Relaxed crystal structures

Mg3Al2O6 (C2/m), relaxed in r2SCAN+U:
{"group": "C2/m", "cell": {"a": 5.022, "b": 8.671, "c": 4.952, "beta": 110.02}, "sites": [["Al", "4g", 0, 0.1703, 0], ["Mg", "2c", 0, 0, 0.5], ["Mg", "4h", 0, 0.6564, 0.5], ["O", "4i", 0.216, 0, 0.2414], ["O", "8j", 0.2651, 0.3164, 0.2373]]}
